Relaxed structures: Fr2PdH6

Hydrostatic pressure was applied to Fr2PdH6. The atoms and the lattice relaxed at each pressure.

Fr2PdH6 (Fm-3m), relaxed in optB86b-vdW (VASP):
{"group": "Fm-3m", "cell": {"a": 9.029}, "sites": [["Fr", "8c", 0.25, 0.25, 0.25], ["H", "24e", 0, 0, 0.1823], ["Pd", "4a", 0, 0, 0]]}

Fr2PdH6 (Fm-3m), relaxed in r2SCAN+SOC (our DFT code):
{"group": "Fm-3m", "cell": {"a": 9.158}, "sites": [["Fr", "8c", 0.25, 0.25, 0.25], ["H", "24e", 0, 0, 0.178], ["Pd", "4a", 0, 0, 0]]}

Fr2PdH6 (Fm-3m), at 1 GPa, relaxed in r2SCAN (our DFT code):
{"group": "Fm-3m", "cell": {"a": 8.973}, "sites": [["Fr", "8c", 0.25, 0.25, 0.25], ["H", "24e", 0, 0, 0.1814], ["Pd", "4a", 0, 0, 0]]}

Fr2PdH6 (Fm-3m), at 1 GPa, relaxed in PBEsol (our DFT code):
{"group": "Fm-3m", "cell": {"a": 8.831}, "sites": [["Fr", "8c", 0.25, 0.25, 0.25], ["H", "24e", 0, 0, 0.1846], ["Pd", "4a", 0, 0, 0]]}

Fr2PdH6 (Fm-3m), at 1 GPa, relaxed in optB86b-vdW (VASP):
{"group": "Fm-3m", "cell": {"a": 8.846}, "sites": [["Fr", "8c", 0.25, 0.25, 0.25], ["H", "24e", 0, 0, 0.1857], ["Pd", "4a", 0, 0, 0]]}

Fr2PdH6 (Fm-3m), at 1 GPa, relaxed in r2SCAN+SOC (our DFT code):
{"group": "Fm-3m", "cell": {"a": 8.957}, "sites": [["Fr", "8c", 0.25, 0.25, 0.25], ["H", "24e", 0, 0, 0.1817], ["Pd", "4a", 0, 0, 0]]}

Fr2PdH6 (Fm-3m), at 2 GPa, relaxed in r2SCAN (our DFT code):
{"group": "Fm-3m", "cell": {"a": 8.819}, "sites": [["Fr", "8c", 0.25, 0.25, 0.25], ["H", "24e", 0, 0, 0.1843], ["Pd", "4a", 0, 0, 0]]}

Fr2PdH6 (Fm-3m), at 2 GPa, relaxed in PBEsol (our DFT code):
{"group": "Fm-3m", "cell": {"a": 8.682}, "sites": [["Fr", "8c", 0.25, 0.25, 0.25], ["H", "24e", 0, 0, 0.1875], ["Pd", "4a", 0, 0, 0]]}

Fr2PdH6 (Fm-3m), at 2 GPa, relaxed in optB86b-vdW (VASP):
{"group": "Fm-3m", "cell": {"a": 8.704}, "sites": [["Fr", "8c", 0.25, 0.25, 0.25], ["H", "24e", 0, 0, 0.1885], ["Pd", "4a", 0, 0, 0]]}

Fr2PdH6 (Fm-3m), at 2 GPa, relaxed in r2SCAN+SOC (our DFT code):
{"group": "Fm-3m", "cell": {"a": 8.805}, "sites": [["Fr", "8c", 0.25, 0.25, 0.25], ["H", "24e", 0, 0, 0.1846], ["Pd", "4a", 0, 0, 0]]}

Fr2PdH6 (Fm-3m), at 3 GPa, relaxed in r2SCAN (our DFT code):
{"group": "Fm-3m", "cell": {"a": 8.694}, "sites": [["Fr", "8c", 0.25, 0.25, 0.25], ["H", "24e", 0, 0, 0.1867], ["Pd", "4a", 0, 0, 0]]}

Fr2PdH6 (Fm-3m), at 3 GPa, relaxed in PBEsol (our DFT code):
{"group": "Fm-3m", "cell": {"a": 8.561}, "sites": [["Fr", "8c", 0.25, 0.25, 0.25], ["H", "24e", 0, 0, 0.1899], ["Pd", "4a", 0, 0, 0]]}

Fr2PdH6 (Fm-3m), at 3 GPa, relaxed in optB86b-vdW (VASP):
{"group": "Fm-3m", "cell": {"a": 8.587}, "sites": [["Fr", "8c", 0.25, 0.25, 0.25], ["H", "24e", 0, 0, 0.1908], ["Pd", "4a", 0, 0, 0]]}

Fr2PdH6 (Fm-3m), at 3 GPa, relaxed in r2SCAN+SOC (our DFT code):
{"group": "Fm-3m", "cell": {"a": 8.681}, "sites": [["Fr", "8c", 0.25, 0.25, 0.25], ["H", "24e", 0, 0, 0.187], ["Pd", "4a", 0, 0, 0]]}

Fr2PdH6 (Fm-3m), at 4 GPa, relaxed in r2SCAN (our DFT code):
{"group": "Fm-3m", "cell": {"a": 8.589}, "sites": [["Fr", "8c", 0.25, 0.25, 0.25], ["H", "24e", 0, 0, 0.1888], ["Pd", "4a", 0, 0, 0]]}

Fr2PdH6 (Fm-3m), at 4 GPa, relaxed in PBEsol (our DFT code):
{"group": "Fm-3m", "cell": {"a": 8.459}, "sites": [["Fr", "8c", 0.25, 0.25, 0.25], ["H", "24e", 0, 0, 0.1921], ["Pd", "4a", 0, 0, 0]]}

Fr2PdH6 (Fm-3m), at 4 GPa, relaxed in optB86b-vdW (VASP):
{"group": "Fm-3m", "cell": {"a": 8.488}, "sites": [["Fr", "8c", 0.25, 0.25, 0.25], ["H", "24e", 0, 0, 0.1929], ["Pd", "4a", 0, 0, 0]]}

Fr2PdH6 (Fm-3m), at 4 GPa, relaxed in r2SCAN+SOC (our DFT code):
{"group": "Fm-3m", "cell": {"a": 8.576}, "sites": [["Fr", "8c", 0.25, 0.25, 0.25], ["H", "24e", 0, 0, 0.1891], ["Pd", "4a", 0, 0, 0]]}
